Relaxed structures: Ibam Ba2ZnSb2(010) on F-43m AlSb(110)

3 cells of Ba2ZnSb2(010) on 6 of AlSb(110), with [100] along [1-1-2]; the film is strained by +4.8% and +2.2% in the plane and −1.4% along its normal. The learned potential PET-MAD placed the film on the substrate, for up to three pairs of terminations. DFT then relaxed up to 6 Å on each side of the interface, with the rest of the substrate held and the rest of the film rigid, and the same atoms of each slab alone.

The strained slab of Ibam Ba2ZnSb2(010) alone (48 Ba, 48 Sb and 24 Zn atoms), relaxed in r2SCAN+rVV10:
120
Lattice="4.3594 6.1652 0 -17.4378 12.3304 0 0 0 38.4" pbc="T T F"
Ba -1.577 4.556 6.912
Ba 3.786 5.977 6.912
Ba -7.389 8.666 6.911
Ba -2.025 10.086 6.91
Ba -13.202 12.774 6.912
Ba -7.84 14.194 6.909
Sb 1.682 3.002 7.188
Sb -4.129 7.112 7.188
Sb 0.527 7.532 7.188
Sb -9.942 11.222 7.188
Sb -5.286 11.642 7.187
Sb -11.1 15.751 7.187
Zn 1.105 5.268 8.756
Zn -1.801 7.322 8.756
Zn -4.707 9.379 8.755
Zn -7.615 11.432 8.757
Zn -10.52 13.489 8.755
Zn -13.428 15.542 8.755
Sb -1.225 5.054 10.284
Sb 3.434 5.48 10.284
Sb -7.037 9.164 10.284
Sb -2.377 9.592 10.283
Sb -12.851 13.274 10.283
Sb -8.19 13.701 10.283
Ba 1.257 2.4 10.612
Ba -4.556 6.511 10.611
Ba 0.953 8.136 10.612
Ba -10.369 10.62 10.611
Ba -4.859 12.246 10.612
Ba -10.672 16.356 10.612
Ba -1.233 5.049 13.817
Ba 3.44 5.487 13.815
Ba -7.046 9.159 13.817
Ba -2.372 9.598 13.815
Ba -12.859 13.27 13.817
Ba -8.185 13.708 13.815
Sb 1.261 2.391 14.163
Sb -4.552 6.501 14.163
Sb 0.947 8.144 14.165
Sb -10.364 10.611 14.163
Sb -4.866 12.254 14.165
Sb -10.678 16.364 14.165
Zn -1.077 2.186 15.704
Zn -3.988 4.242 15.715
Zn -6.889 6.296 15.704
Zn -9.8 8.352 15.715
Zn -12.702 10.406 15.704
Zn -15.613 12.463 15.715
Sb -1.648 4.444 17.254
Sb 3.852 6.088 17.256
Sb -7.461 8.554 17.254
Sb -1.961 10.198 17.256
Sb -13.273 12.664 17.254
Sb -7.773 14.308 17.256
Ba 1.674 2.996 17.602
Ba -4.139 7.106 17.602
Ba 0.533 7.543 17.602
Ba -9.951 11.216 17.602
Ba -5.279 11.653 17.602
Ba -11.092 15.763 17.602
Ba -1.646 4.46 20.8
Ba 3.853 6.077 20.802
Ba -7.458 8.57 20.8
Ba -1.96 10.187 20.802
Ba -13.271 12.68 20.8
Ba -7.773 14.297 20.802
Sb 0.534 7.528 21.148
Sb -5.279 11.639 21.148
Sb -11.091 15.749 21.148
Sb 1.673 3.006 21.15
Sb -4.139 7.116 21.15
Sb -9.952 11.226 21.15
Zn 1.098 5.27 22.7
Zn -1.803 7.323 22.689
Zn -4.714 9.38 22.7
Zn -7.616 11.434 22.689
Zn -10.527 13.49 22.7
Zn -13.428 15.544 22.689
Sb -1.234 5.061 24.241
Sb 3.438 5.471 24.238
Sb -7.047 9.171 24.241
Sb -2.374 9.582 24.238
Sb -12.86 13.281 24.241
Sb -8.187 13.692 24.238
Ba 1.26 2.405 24.587
Ba -4.553 6.515 24.587
Ba 0.947 8.134 24.587
Ba -10.365 10.626 24.587
Ba -4.865 12.244 24.587
Ba -10.678 16.354 24.587
Ba -1.218 5.066 27.756
Ba 3.43 5.471 27.752
Ba -7.031 9.177 27.756
Ba -2.382 9.582 27.752
Ba -12.844 13.287 27.756
Ba -8.195 13.692 27.752
Sb 1.255 2.402 28.13
Sb -4.557 6.512 28.13
Sb 0.955 8.136 28.131
Sb -10.37 10.622 28.13
Sb -4.858 12.246 28.131
Sb -10.67 16.356 28.131
Zn -1.076 2.186 29.62
Zn -3.979 4.244 29.617
Zn -6.888 6.296 29.62
Zn -9.792 8.354 29.617
Zn -12.701 10.406 29.62
Zn -15.604 12.464 29.617
Sb -1.66 4.44 31.183
Sb 3.873 6.093 31.18
Sb -7.473 8.55 31.183
Sb -1.94 10.204 31.18
Sb -13.285 12.661 31.183
Sb -7.753 14.314 31.18
Ba 1.608 2.898 31.502
Ba -4.205 7.008 31.502
Ba 0.597 7.638 31.5
Ba -10.017 11.118 31.502
Ba -5.216 11.748 31.5
Ba -11.029 15.858 31.5
